Relaxed structures from a DFT study of B on Si's site at the Si core of the basal 30° Shockley partial in SiC (P63mc)

They can include metastable forms and reference structures, such as a clean host or a free molecule. Learned potentials proposed many of the starting structures, and made any amorphous part.

The defect in the dipole's cell (BC448Si447, charge +1), relaxed in r2SCAN:
896
Lattice="19.1785 -20.1684 -0.681 18.2296 20.1684 0.7312 0 0 12.3107" pbc="T T T"
C 20.736 -0.308 0.03
Si 11.87 0.264 0.049
Si 17.153 0.312 0.039
Si 20.83 -2.198 0.144
C 15.402 -0.33 0.092
C 17.265 -17.957 0.186
Si 20.833 -17.332 0.191
C 20.885 -15.442 0.246
C 20.903 -5.349 0.248
Si 19.11 -4.727 0.233
C 19.064 -2.831 0.165
C 24.451 -2.791 0.194
Si 15.496 -2.219 0.197
Si 26.234 -2.16 0.228
C 15.55 -15.435 0.281
Si 19.113 -14.808 0.256
C 19.14 -12.913 0.289
C 24.501 -12.927 0.313
Si 15.585 -12.287 0.323
Si 20.926 -12.289 0.29
C 15.592 -10.404 0.325
C 20.933 -10.397 0.303
Si 17.369 -9.771 0.302
Si 22.715 -9.762 0.324
C 17.363 -7.878 0.286
C 22.709 -7.858 0.32
Si 15.583 -7.261 0.3
Si 20.921 -7.242 0.287
C 15.565 -5.376 0.274
Si 13.784 -4.756 0.313
Si 24.479 -4.696 0.282
C 13.746 -2.863 0.278
Si 10.25 -2.319 0.338
C 13.805 -12.906 0.364
C 10.256 -10.396 0.429
C 26.288 -10.403 0.384
Si 12.036 -9.776 0.377
Si 28.071 -9.77 0.449
C 12.033 -7.895 0.357
Si 10.253 -7.286 0.418
Si 26.285 -7.217 0.391
C 10.249 -5.415 0.422
C 26.281 -5.303 0.359
C 28.067 -7.856 0.474
Si 8.479 -4.785 0.496
Si 29.884 -4.693 0.541
C 8.486 -2.907 0.535
C 31.663 -5.343 0.59
C 29.912 -2.779 0.599
Si 4.996 -2.222 0.648
Si 8.666 0.247 0.591
C 3.216 -2.845 0.662
Si 31.73 -2.191 0.681
C 5.07 -0.328 0.747
C 31.812 -0.293 0.83
Si 3.321 0.312 0.774
Si 35.411 0.322 0.831
Si 30.076 0.381 0.915
C 3.422 2.202 0.87
Si 7.049 2.786 0.937
C 8.847 2.114 0.989
C 30.205 2.249 1.017
Si 33.739 2.848 0.955
C 7.089 4.684 0.995
Si 5.302 5.337 0.962
Si 7.112 7.859 1.04
Si 10.698 5.296 1.122
Si 32.019 5.376 1.067
C 10.69 7.211 1.123
Si 28.48 2.903 1.183
C 28.471 4.771 1.176
C 26.708 7.286 1.237
Si 12.472 7.852 1.206
Si 28.485 7.901 1.176
C 12.463 9.754 1.215
Si 24.925 10.398 1.23
C 24.928 12.279 1.224
Si 12.468 12.925 1.244
C 25.004 2.267 1.33
C 12.499 4.683 1.26
C 23.185 4.754 1.33
Si 16.078 5.35 1.331
Si 21.404 5.375 1.349
Si 26.706 5.41 1.253
C 16.053 7.247 1.285
C 21.385 7.265 1.314
Si 17.828 7.877 1.306
Si 23.154 7.895 1.289
C 17.817 9.766 1.293
C 23.149 9.774 1.268
Si 14.247 10.391 1.26
Si 19.595 10.4 1.293
C 14.249 12.294 1.279
C 19.601 12.293 1.299
Si 17.825 12.916 1.306
Si 23.157 12.909 1.27
C 17.848 14.806 1.336
C 23.172 14.791 1.3
Si 16.077 15.438 1.333
Si 21.408 15.431 1.335
C 14.344 2.189 1.426
C 19.713 2.216 1.437
Si 12.526 2.785 1.356
Si 17.921 2.838 1.433
Si 23.223 2.871 1.386
C 17.868 4.726 1.363
C 16.124 17.335 1.393
Si 17.916 17.964 1.411
Si 19.819 0.322 1.547
Si 25.155 0.396 1.509
C 17.991 19.859 1.49
C 18.071 -0.32 1.582
C 23.414 -0.286 1.557
Si 14.456 0.298 1.604
C 19.926 -17.959 1.715
Si 18.165 -17.327 1.733
C 16.401 -2.845 1.735
C 21.75 -2.814 1.703
Si 18.157 -2.209 1.691
Si 23.524 -2.175 1.704
C 12.667 -0.352 1.697
C 18.213 -15.439 1.789
Si 16.447 -14.803 1.82
Si 21.792 -14.815 1.794
C 21.818 -12.916 1.827
Si 18.252 -12.289 1.833
Si 23.606 -12.294 1.85
C 18.26 -10.401 1.84
Si 20.039 -9.767 1.839
C 14.694 -7.882 1.848
C 20.032 -7.87 1.826
Si 18.249 -7.252 1.818
C 18.23 -5.363 1.783
C 23.589 -5.326 1.825
Si 16.444 -4.739 1.795
Si 21.789 -4.713 1.78
C 27.185 -2.74 1.826
Si 12.831 -2.235 1.809
C 16.47 -12.912 1.853
Si 12.921 -12.279 1.913
C 12.925 -10.402 1.907
C 23.61 -10.396 1.869
Si 14.701 -9.772 1.867
Si 25.394 -9.762 1.914
C 25.389 -7.848 1.921
Si 12.913 -7.267 1.884
Si 23.6 -7.228 1.864
C 12.895 -5.38 1.868
Si 11.114 -4.759 1.945
Si 27.184 -4.666 1.909
Si 9.363 -9.776 1.976
C 9.362 -7.901 1.963
Si 7.588 -7.277 2.023
Si 28.964 -7.225 2.03
C 7.597 -5.402 2.045
C 28.969 -5.315 2.045
C 11.069 -2.833 1.952
Si 5.837 -4.75 2.104
Si 7.664 -2.26 2.117
Si 28.979 -2.12 2.125
Si 32.575 -4.719 2.151
C 5.874 -2.857 2.162
C 32.617 -2.82 2.213
Si 2.344 -2.209 2.212
C 7.825 -0.368 2.195
Si 34.42 -2.201 2.256
C 2.413 -0.314 2.289
Si 0.66 0.319 2.31
Si 6.023 0.286 2.276
C 34.494 -0.304 2.352
C 28.986 -0.191 2.373
Si 32.734 0.335 2.384
C 6.123 2.174 2.443
Si 4.342 2.819 2.427
C 32.837 2.221 2.487
C 4.393 4.713 2.485
Si 9.781 2.726 2.62
Si 31.094 2.87 2.561
C 9.792 4.645 2.625
C 31.122 4.75 2.61
Si 8.001 5.308 2.558
C 8.008 7.221 2.584
B 27.591 0.578 2.728
C 27.588 2.19 2.709
Si 29.363 5.402 2.694
C 29.371 7.28 2.702
Si 9.793 7.848 2.652
C 9.787 9.755 2.678
Si 11.568 10.392 2.744
C 25.833 4.772 2.809
Si 13.396 5.329 2.801
C 13.376 7.231 2.76
C 24.046 7.276 2.826
Si 15.154 7.867 2.811
Si 20.493 7.886 2.849
Si 25.817 7.901 2.781
C 15.142 9.761 2.806
C 20.485 9.771 2.831
C 25.815 9.773 2.76
Si 16.924 10.395 2.829
Si 22.261 10.403 2.811
C 11.567 12.303 2.768
C 16.928 12.293 2.84
C 22.266 12.29 2.811
Si 15.149 12.917 2.827
Si 20.493 12.915 2.839
C 11.609 2.135 2.898
C 22.363 2.232 2.942
Si 25.855 2.896 2.85
C 15.193 4.713 2.87
C 20.53 4.737 2.9
Si 18.746 5.362 2.895
Si 24.056 5.391 2.854
C 18.722 7.256 2.853
C 15.171 14.811 2.856
C 20.513 14.802 2.868
Si 18.746 15.436 2.884
C 18.789 17.33 2.94
C 17.043 2.206 2.981
Si 15.242 2.824 2.954
Si 20.579 2.849 2.962
C 15.411 -0.334 3.136
C 20.721 -0.309 3.102
C 26.196 -0.182 3.053
Si 17.157 0.311 3.095
Si 22.468 0.34 3.063
C 19.06 -2.831 3.243
Si 20.825 -2.197 3.22
C 17.263 -17.956 3.26
Si 20.834 -17.333 3.266
C 20.886 -15.442 3.323
Si 19.113 -14.808 3.333
C 15.566 -5.376 3.348
C 20.901 -5.35 3.324
Si 19.109 -4.727 3.311
C 13.747 -2.867 3.334
C 24.47 -2.766 3.275
Si 15.496 -2.222 3.261
Si 26.262 -2.094 3.304
Si 11.795 0.254 3.298
C 15.549 -15.433 3.357
C 13.805 -12.905 3.44
C 19.14 -12.913 3.366
C 24.499 -12.924 3.39
Si 15.585 -12.287 3.399
Si 20.926 -12.289 3.367
C 15.592 -10.404 3.399
C 20.932 -10.397 3.38
Si 17.37 -9.771 3.379
Si 22.714 -9.763 3.401
C 12.033 -7.895 3.434
C 17.363 -7.879 3.362
C 22.708 -7.86 3.396
Si 15.583 -7.261 3.377
Si 20.92 -7.242 3.364
C 26.283 -5.303 3.44
Si 13.785 -4.758 3.386
Si 24.488 -4.681 3.361
C 10.256 -10.395 3.505
C 26.288 -10.403 3.462
Si 12.036 -9.776 3.452
Si 28.071 -9.769 3.527
Si 10.253 -7.288 3.486
Si 26.285 -7.215 3.47
C 10.248 -5.417 3.493
C 28.067 -7.854 3.551
Si 8.476 -4.791 3.585
Si 29.882 -4.684 3.61
C 8.474 -2.918 3.646
Si 10.23 -2.317 3.599
C 31.661 -5.339 3.666
C 3.216 -2.844 3.734
C 29.908 -2.767 3.661
Si 4.997 -2.222 3.718
Si 31.724 -2.182 3.752
C 5.079 -0.327 3.79
Si 3.325 0.312 3.83
Si 8.594 0.262 3.841
C 31.79 -0.284 3.89
Si 35.409 0.323 3.902
C 3.424 2.202 3.945
Si 30.026 0.383 3.96
Si 7.035 2.802 4.022
Si 33.737 2.849 4.03
Si 5.299 5.342 4.041
C 8.812 2.138 4.085
C 30.188 2.251 4.095
C 7.081 4.694 4.074
Si 32.018 5.377 4.143
Si 7.111 7.859 4.117
C 10.219 -0.507 4.161
Si 28.454 2.901 4.219
C 28.47 4.777 4.235
Si 10.7 5.296 4.197
C 10.691 7.211 4.199
Si 28.484 7.903 4.25
C 12.504 4.688 4.331
Si 26.706 5.413 4.325
C 26.707 7.289 4.313
Si 12.473 7.852 4.283
C 12.464 9.754 4.292
C 23.149 9.775 4.345
Si 14.246 10.392 4.338
Si 24.926 10.4 4.306
C 24.928 12.28 4.3
Si 12.467 12.928 4.321
Si 23.157 12.909 4.345
C 24.991 2.265 4.412
Si 12.539 2.795 4.428
C 17.867 4.725 4.441
C 23.182 4.755 4.408
Si 16.077 5.348 4.409
Si 21.403 5.376 4.426
C 16.052 7.246 4.363
C 21.384 7.266 4.391
Si 17.827 7.877 4.384
Si 23.153 7.897 4.365
C 17.817 9.766 4.37
Si 19.595 10.4 4.371
C 14.248 12.295 4.356
C 19.601 12.293 4.377
Si 17.825 12.916 4.384
C 17.848 14.806 4.413
C 23.172 14.792 4.373
Si 16.077 15.439 4.409
Si 21.408 15.432 4.41
Si 25.13 0.382 4.524
C 14.361 2.191 4.498
C 19.71 2.216 4.516
Si 17.918 2.836 4.512
Si 23.22 2.871 4.462
C 16.123 17.336 4.466
Si 17.916 17.964 4.487
C 23.384 -0.285 4.603
Si 19.809 0.321 4.623
C 17.989 19.86 4.565
C 18.053 -0.32 4.662
Si 14.542 0.297 4.667
C 19.929 -17.96 4.791
Si 18.165 -17.329 4.808
C 16.389 -2.842 4.814
C 21.744 -2.817 4.777
Si 18.15 -2.209 4.769
Si 23.514 -2.171 4.773
C 12.851 -0.367 4.754
C 18.213 -15.44 4.866
Si 16.446 -14.804 4.897
Si 21.788 -14.811 4.873
C 16.469 -12.912 4.93
C 21.816 -12.914 4.905
Si 18.252 -12.289 4.91
Si 23.606 -12.294 4.928
C 18.259 -10.401 4.917
C 23.61 -10.396 4.947
Si 14.707 -9.777 4.944
Si 20.039 -9.767 4.916
C 14.706 -7.895 4.926
C 20.031 -7.87 4.903
Si 18.247 -7.252 4.896
Si 23.6 -7.229 4.938
C 12.929 -5.42 4.946
C 18.226 -5.363 4.861
C 23.587 -5.329 4.896
Si 16.439 -4.737 4.873
Si 21.788 -4.715 4.856
C 27.199 -2.731 4.909
Si 12.877 -2.262 4.883
Si 12.922 -12.276 4.989
C 12.927 -10.399 4.984
Si 25.394 -9.762 4.991
C 9.365 -7.893 5.041
C 25.389 -7.848 4.998
Si 12.931 -7.287 4.962
Si 11.155 -4.838 5.019
Si 27.188 -4.66 4.984
C 11.17 -3.009 5.021
Si 9.365 -9.772 5.054
Si 7.588 -7.278 5.102
Si 28.966 -7.224 5.106
C 7.589 -5.406 5.125
C 28.973 -5.313 5.12
Si 5.827 -4.756 5.183
Si 32.576 -4.719 5.225
C 5.841 -2.87 5.241
Si 7.601 -2.252 5.199
Si 29.015 -2.144 5.213
C 32.621 -2.819 5.282
Si 2.35 -2.209 5.289
Si 34.422 -2.2 5.328
C 7.613 -0.358 5.295
C 2.43 -0.313 5.365
C 34.499 -0.303 5.419
Si 0.668 0.318 5.385
Si 5.926 0.302 5.367
Si 32.743 0.336 5.443
C 29.143 -0.254 5.495
C 6.099 2.188 5.523
Si 4.331 2.831 5.507
C 32.836 2.222 5.559
Si 31.09 2.869 5.629
C 4.386 4.72 5.563
Si 8.003 5.309 5.635
Si 9.8 2.739 5.687
C 9.797 4.652 5.702
C 31.121 4.752 5.685
C 8.008 7.222 5.662
Si 9.793 7.848 5.729
C 27.583 2.368 5.785
Si 29.366 5.411 5.757
C 13.374 7.229 5.839
C 29.373 7.287 5.774
C 9.787 9.755 5.755
C 25.816 9.778 5.838
Si 11.569 10.392 5.821
C 11.568 12.303 5.846
C 10.245 -0.516 5.901
Si 25.832 2.934 5.915
C 25.82 4.798 5.887
Si 13.394 5.325 5.882
Si 24.048 5.404 5.931
C 18.722 7.256 5.93
C 24.041 7.285 5.904
Si 15.153 7.866 5.889
Si 20.493 7.886 5.927
Si 25.816 7.905 5.858
C 15.142 9.76 5.883
C 20.485 9.771 5.909
Si 16.924 10.395 5.906
Si 22.261 10.403 5.889
C 16.928 12.293 5.918
C 22.267 12.292 5.889
Si 15.15 12.917 5.904
Si 20.494 12.916 5.916
C 15.172 14.811 5.932
C 20.515 14.803 5.945
C 11.64 2.153 5.958
C 22.363 2.231 6.022
Si 15.238 2.823 6.035
Si 20.58 2.849 6.04
C 15.192 4.713 5.951
C 20.53 4.736 5.977
Si 18.746 5.362 5.972
Si 18.747 15.437 5.961
C 18.792 17.332 6.016
C 25.951 -0.287 6.08
Si 22.468 0.339 6.13
Si 27.584 0.554 6.143
C 17.041 2.206 6.064
C 15.403 -0.33 6.247
C 20.721 -0.311 6.177
Si 11.871 0.264 6.204
Si 17.154 0.311 6.193
C 17.263 -17.957 6.336
Si 20.832 -17.333 6.346
C 19.059 -2.833 6.319
Si 20.824 -2.2 6.295
C 15.548 -15.434 6.434
C 20.884 -15.442 6.401
Si 19.112 -14.809 6.411
C 19.139 -12.913 6.444
Si 20.925 -12.289 6.445
C 17.363 -7.878 6.441
Si 20.92 -7.244 6.441
C 15.565 -5.375 6.429
C 20.901 -5.352 6.401
Si 19.108 -4.728 6.388
Si 24.474 -4.698 6.438
C 13.746 -2.863 6.433
C 24.436 -2.8 6.35
Si 15.496 -2.219 6.352
Si 26.209 -2.143 6.364
C 13.803 -12.904 6.518
C 24.501 -12.927 6.468
Si 15.584 -12.287 6.478
C 15.592 -10.404 6.48
C 20.932 -10.397 6.458
C 26.288 -10.403 6.539
Si 12.037 -9.775 6.531
Si 17.37 -9.771 6.457
Si 22.714 -9.763 6.479
C 12.033 -7.894 6.513
C 22.708 -7.859 6.473
Si 15.583 -7.261 6.455
Si 26.285 -7.214 6.547
C 26.281 -5.299 6.516
Si 13.784 -4.756 6.468
Si 10.251 -2.319 6.493
C 10.258 -10.395 6.583
Si 28.071 -9.769 6.604
C 28.067 -7.853 6.628
Si 10.253 -7.286 6.574
C 10.249 -5.415 6.578
C 31.67 -5.347 6.743
Si 8.479 -4.785 6.651
Si 29.894 -4.699 6.689
C 8.486 -2.907 6.691
C 29.936 -2.797 6.744
Si 8.666 0.247 6.747
C 3.215 -2.844 6.817
Si 4.995 -2.222 6.804
Si 31.749 -2.191 6.831
C 5.069 -0.328 6.902
Si 3.32 0.312 6.928
C 31.872 -0.295 6.973
Si 30.143 0.349 7.039
Si 35.41 0.322 6.976
C 3.421 2.202 7.025
C 8.847 2.114 7.144
Si 7.049 2.786 7.092
Si 33.737 2.847 7.104
Si 5.302 5.337 7.118
C 30.2 2.245 7.171
C 7.089 4.684 7.15
Si 32.016 5.378 7.218
Si 7.112 7.859 7.195
Si 28.481 2.976 7.295
C 28.488 4.826 7.319
Si 10.699 5.296 7.277
C 10.69 7.211 7.278
Si 28.486 7.903 7.328
C 12.499 4.683 7.415
Si 26.708 5.425 7.401
C 16.053 7.246 7.44
C 26.707 7.297 7.391
Si 12.473 7.852 7.361
Si 23.152 7.899 7.444
C 12.464 9.754 7.369
C 17.817 9.766 7.448
C 23.149 9.777 7.423
Si 14.248 10.39 7.416
Si 19.595 10.4 7.449
Si 24.926 10.4 7.385
C 14.251 12.293 7.434
C 24.928 12.28 7.38
Si 12.471 12.923 7.398
Si 23.157 12.909 7.425
C 25.001 2.253 7.488
Si 12.526 2.785 7.511
Si 23.223 2.869 7.54
C 17.868 4.726 7.519
C 23.183 4.753 7.486
Si 16.078 5.35 7.486
Si 21.403 5.375 7.505
C 21.384 7.265 7.469
Si 17.828 7.877 7.462
C 19.601 12.293 7.454
Si 17.825 12.916 7.461
C 17.848 14.806 7.49
C 23.172 14.791 7.455
Si 16.077 15.439 7.486
Si 21.407 15.431 7.49
C 16.123 17.337 7.542
Si 25.077 0.358 7.617
C 14.345 2.189 7.582
C 19.713 2.216 7.594
Si 17.921 2.837 7.589
Si 17.916 17.964 7.563
C 17.99 19.86 7.639
C 18.072 -0.321 7.739
C 23.354 -0.297 7.705
Si 19.819 0.321 7.703
Si 18.157 -2.21 7.847
Si 14.458 0.298 7.76
C 19.925 -17.96 7.87
Si 18.162 -17.329 7.887
C 18.211 -15.44 7.944
Si 21.791 -14.815 7.95
C 18.229 -5.364 7.939
Si 21.784 -4.719 7.935
C 16.4 -2.846 7.891
C 21.736 -2.822 7.858
Si 23.504 -2.185 7.854
C 12.668 -0.352 7.852
Si 16.444 -14.805 7.974
C 16.468 -12.913 8.008
C 21.818 -12.916 7.982
Si 18.251 -12.289 7.988
Si 23.606 -12.294 8.005
C 18.26 -10.401 7.995
C 23.609 -10.396 8.024
Si 14.703 -9.771 8.022
Si 20.039 -9.767 7.994
C 14.695 -7.881 8.003
C 20.032 -7.87 7.982
Si 12.914 -7.266 8.04
Si 18.249 -7.252 7.974
Si 23.598 -7.232 8.018
C 12.896 -5.38 8.024
C 23.584 -5.335 7.978
Si 16.444 -4.739 7.95
C 27.208 -2.72 7.978
Si 12.831 -2.235 7.965
Si 12.924 -12.274 8.069
C 12.927 -10.399 8.062
Si 9.365 -9.777 8.132
Si 25.394 -9.762 8.068
C 9.362 -7.902 8.119
C 25.389 -7.848 8.075
Si 11.114 -4.759 8.1
Si 27.191 -4.66 8.059
C 11.069 -2.833 8.107
Si 7.589 -7.277 8.178
Si 28.966 -7.227 8.184
C 7.597 -5.402 8.201
C 28.975 -5.318 8.198
Si 5.837 -4.75 8.26
Si 32.58 -4.724 8.306
C 5.874 -2.857 8.317
Si 7.664 -2.26 8.272
Si 29.052 -2.165 8.283
C 32.628 -2.824 8.368
Si 2.342 -2.209 8.367
Si 34.429 -2.202 8.411
C 7.824 -0.368 8.35
C 2.41 -0.314 8.444
Si 6.022 0.286 8.431
C 34.518 -0.306 8.507
Si 0.657 0.319 8.465
Si 32.769 0.331 8.535
Si 27.646 0.553 8.511
C 29.281 -0.293 8.585
C 6.123 2.174 8.598
C 32.845 2.219 8.639
Si 4.341 2.819 8.582
C 4.392 4.713 8.64
Si 31.101 2.868 8.706
Si 8.001 5.308 8.714
C 8.008 7.221 8.739
Si 9.781 2.726 8.775
C 9.792 4.645 8.781
C 31.124 4.751 8.765
Si 29.373 5.421 8.847
Si 9.793 7.848 8.807
C 9.787 9.756 8.833
C 27.625 2.371 8.867
C 13.376 7.231 8.916
C 29.375 7.293 8.861
Si 25.816 7.905 8.936
C 25.815 9.776 8.917
Si 11.569 10.391 8.899
C 11.569 12.301 8.923
Si 25.855 2.926 8.988
C 15.193 4.713 9.026
C 25.829 4.792 8.96
Si 13.396 5.329 8.956
Si 24.053 5.401 9.007
C 18.722 7.255 9.008
C 24.043 7.282 8.981
Si 15.154 7.866 8.967
Si 20.493 7.886 9.005
C 15.143 9.76 8.961
C 20.485 9.771 8.987
Si 16.924 10.395 8.984
Si 22.261 10.403 8.967
C 16.93 12.292 8.996
C 22.266 12.291 8.967
Si 15.151 12.915 8.982
Si 20.493 12.916 8.994
C 15.175 14.809 9.011
C 20.513 14.802 9.023
Si 18.745 15.436 9.039
C 11.609 2.135 9.053
C 17.043 2.206 9.138
C 22.365 2.23 9.101
Si 15.242 2.824 9.11
Si 20.579 2.849 9.119
C 20.53 4.736 9.056
Si 18.746 5.362 9.05
C 18.787 17.331 9.094
C 26.074 -0.246 9.19
Si 22.462 0.338 9.223
C 15.412 -0.334 9.293
C 20.719 -0.311 9.267
Si 17.159 0.311 9.252
C 17.265 -17.958 9.418
Si 20.833 -17.334 9.422
C 19.059 -2.833 9.401
C 24.454 -2.788 9.424
Si 15.497 -2.222 9.418
Si 20.822 -2.2 9.378
Si 26.238 -2.13 9.446
C 15.549 -15.435 9.514
C 20.885 -15.443 9.478
Si 19.112 -14.809 9.488
C 19.139 -12.914 9.522
C 24.499 -12.924 9.546
Si 20.925 -12.29 9.523
C 20.932 -10.398 9.535
Si 17.37 -9.771 9.535
C 17.364 -7.879 9.518
Si 15.584 -7.261 9.533
Si 20.919 -7.244 9.52
C 15.566 -5.376 9.504
C 20.9 -5.352 9.481
Si 13.785 -4.758 9.541
Si 19.108 -4.728 9.467
Si 24.48 -4.694 9.513
C 13.747 -2.867 9.49
Si 11.795 0.254 9.453
C 13.804 -12.905 9.597
Si 15.585 -12.287 9.555
C 15.592 -10.404 9.555
C 26.288 -10.404 9.617
Si 12.037 -9.776 9.608
Si 22.714 -9.764 9.557
C 12.033 -7.895 9.59
C 22.707 -7.861 9.553
Si 10.253 -7.288 9.642
Si 26.285 -7.216 9.623
C 10.248 -5.417 9.648
C 26.284 -5.301 9.59
C 10.257 -10.395 9.664
Si 28.071 -9.77 9.682
C 28.067 -7.855 9.706
Si 8.476 -4.791 9.74
C 31.671 -5.351 9.823
Si 29.894 -4.708 9.77
C 8.474 -2.918 9.801
C 29.937 -2.809 9.829
Si 10.23 -2.317 9.754
C 3.216 -2.844 9.889
Si 4.997 -2.222 9.873
Si 31.751 -2.193 9.914
C 5.078 -0.327 9.945
Si 3.324 0.311 9.986
Si 8.594 0.261 9.996
C 31.873 -0.297 10.067
Si 35.413 0.321 10.065
Si 30.145 0.358 10.106
C 3.424 2.201 10.1
C 8.812 2.138 10.241
Si 7.035 2.802 10.177
Si 33.74 2.846 10.186
C 7.081 4.694 10.229
Si 5.299 5.342 10.196
C 10.219 -0.507 10.316
C 30.217 2.24 10.253
Si 32.018 5.377 10.299
Si 7.111 7.859 10.272
Si 28.502 2.942 10.37
C 28.486 4.8 10.405
Si 10.7 5.296 10.352
C 10.691 7.211 10.355
Si 12.473 7.852 10.438
Si 28.486 7.903 10.411
C 12.464 9.754 10.447
C 12.504 4.688 10.486
Si 26.711 5.417 10.479
C 16.052 7.245 10.518
C 21.385 7.265 10.546
C 26.709 7.291 10.469
Si 17.827 7.877 10.54
Si 23.153 7.898 10.521
C 17.817 9.766 10.526
C 23.15 9.776 10.501
Si 14.248 10.389 10.493
Si 19.595 10.4 10.527
Si 24.926 10.4 10.463
C 14.252 12.291 10.512
C 19.601 12.293 10.533
C 24.928 12.28 10.456
Si 12.472 12.921 10.477
Si 17.825 12.916 10.54
Si 23.157 12.909 10.501
C 23.172 14.792 10.528
C 25.007 2.267 10.561
Si 12.539 2.795 10.583
Si 23.223 2.872 10.616
C 17.867 4.725 10.597
C 23.185 4.755 10.562
Si 16.077 5.348 10.564
Si 21.404 5.376 10.582
C 17.848 14.806 10.569
Si 16.077 15.438 10.566
Si 21.407 15.432 10.565
C 16.124 17.335 10.626
Si 17.917 17.963 10.645
Si 25.122 0.389 10.682
C 14.361 2.191 10.654
C 19.711 2.215 10.673
Si 17.919 2.835 10.668
C 17.992 19.859 10.726
C 18.056 -0.319 10.821
C 23.397 -0.291 10.781
Si 14.541 0.297 10.822
Si 19.812 0.321 10.786
C 19.929 -17.961 10.948
C 21.746 -2.817 10.934
Si 18.151 -2.209 10.926
Si 23.518 -2.183 10.93
C 12.851 -0.367 10.909
Si 18.165 -17.33 10.966
C 18.213 -15.44 11.022
Si 21.788 -14.811 11.028
C 18.226 -5.362 11.018
Si 16.439 -4.737 11.029
Si 21.788 -4.716 11.012
C 16.39 -2.842 10.97
Si 12.877 -2.261 11.039
Si 16.446 -14.804 11.053
C 16.469 -12.912 11.086
C 21.816 -12.914 11.06
Si 12.922 -12.278 11.148
Si 18.252 -12.289 11.066
Si 23.606 -12.295 11.083
C 12.926 -10.401 11.14
C 18.259 -10.401 11.073
C 23.61 -10.396 11.103
Si 14.707 -9.778 11.1
Si 20.039 -9.767 11.072
Si 25.394 -9.762 11.146
C 14.706 -7.895 11.081
C 20.031 -7.87 11.06
Si 12.93 -7.287 11.117
Si 18.247 -7.252 11.052
Si 23.599 -7.231 11.094
C 12.929 -5.42 11.101
C 23.587 -5.332 11.053
Si 27.187 -4.669 11.137
C 27.198 -2.734 11.059
Si 9.365 -9.772 11.21
C 9.365 -7.893 11.197
C 25.389 -7.848 11.152
Si 11.155 -4.838 11.174
C 11.169 -3.009 11.177
Si 7.587 -7.278 11.258
Si 28.965 -7.228 11.264
C 7.589 -5.406 11.281
C 28.972 -5.319 11.279
Si 5.827 -4.756 11.338
Si 29.024 -2.178 11.348
Si 32.577 -4.723 11.386
C 5.841 -2.87 11.396
Si 7.601 -2.252 11.354
Si 2.351 -2.209 11.445
C 32.623 -2.824 11.452
Si 34.425 -2.202 11.492
C 7.613 -0.358 11.45
C 2.431 -0.314 11.522
Si 0.669 0.317 11.544
Si 5.926 0.302 11.522
C 29.176 -0.276 11.59
C 34.507 -0.306 11.594
Si 32.755 0.332 11.621
C 6.099 2.188 11.678
C 32.845 2.219 11.723
Si 4.331 2.831 11.662
C 4.386 4.72 11.719
Si 9.8 2.739 11.843
Si 31.105 2.869 11.788
C 31.125 4.749 11.845
Si 8.002 5.309 11.79
C 8.008 7.221 11.817
Si 27.62 0.535 11.925
C 27.603 2.33 11.936
C 9.797 4.652 11.857
Si 29.367 5.403 11.931
C 29.372 7.28 11.942
Si 9.793 7.847 11.885
C 9.787 9.755 11.911
C 25.829 4.79 12.039
Si 13.394 5.325 12.037
C 13.374 7.229 11.995
Si 15.153 7.865 12.045
Si 25.818 7.903 12.014
C 15.142 9.76 12.039
C 25.816 9.776 11.994
Si 11.569 10.391 11.977
Si 22.261 10.403 12.045
C 11.568 12.301 12.001
C 22.267 12.291 12.045
C 10.245 -0.516 12.056
C 11.639 2.154 12.113
Si 25.833 2.93 12.075
C 15.192 4.713 12.107
C 20.532 4.736 12.133
Si 18.747 5.362 12.127
Si 24.051 5.4 12.085
C 18.722 7.255 12.086
C 24.044 7.281 12.058
Si 20.493 7.886 12.083
C 20.485 9.771 12.064
Si 16.924 10.395 12.062
C 16.929 12.292 12.074
Si 15.15 12.915 12.06
Si 20.494 12.916 12.072
C 15.173 14.809 12.09
C 20.515 14.803 12.101
Si 18.747 15.437 12.117
C 17.04 2.206 12.219
C 22.37 2.231 12.176
Si 15.238 2.823 12.19
Si 20.582 2.848 12.195
C 18.792 17.332 12.173
C 26.06 -0.264 12.299
Si 22.488 0.341 12.303
